Relaxed surfaces of RbS6Sc4 (P2/m)

Miller indices refer to the conventional cell with roughly a = 6.4 Å, b = 3.7 Å, c = 10.9 Å, beta = 90.3°. A slab's termination, or an adsorbate's site, needn't be the most stable one. Unless it was free, the lattice is the bulk crystal's, which may come from another functional.

A (001) slab (2 Rb, 12 S and 8 Sc atoms), relaxed in r2SCAN:
22
Lattice="7.4174 0 0 3.6503 6.4571 0 0 0 26.889" pbc="T T F"
Rb 0.015 0.008 8.255
S 1.878 1.096 10.508
S 5.569 1.095 10.506
S 3.694 4.309 10.506
S 7.405 4.32 10.489
Sc 3.721 2.171 11.831
Sc 7.427 2.191 11.818
Sc 5.562 5.387 11.818
Sc 9.237 5.389 11.828
S 0.032 0.018 13.442
S 3.738 0.02 13.444
S 1.857 3.244 13.444
S 5.564 3.246 13.447
Sc 1.874 1.093 15.058
Sc 5.586 1.073 15.071
Sc 3.683 4.335 15.071
Sc 7.426 4.333 15.061
S 3.718 2.169 16.381
S 7.444 2.17 16.383
S 5.552 5.413 16.383
S 9.259 5.402 16.4
Rb 5.581 3.256 18.634

A (001) slab with Rb beyond the crystal's formula (2 Rb, 6 S and 4 Sc atoms), relaxed in r2SCAN:
12
Lattice="3.7378 0 0 0 6.4068 0 0 0 26.889" pbc="T T F"
Rb 0 6.395 8.224
S 0 2.174 10.49
S 1.869 5.357 10.506
Sc 1.869 1.12 11.851
Sc 0 4.286 11.88
S 0 0.036 13.444
S 1.869 3.239 13.444
Sc 0 2.193 15.009
Sc 1.869 5.358 15.038
S 1.869 1.121 16.383
S 0 4.305 16.399
Rb 0 0.083 18.665
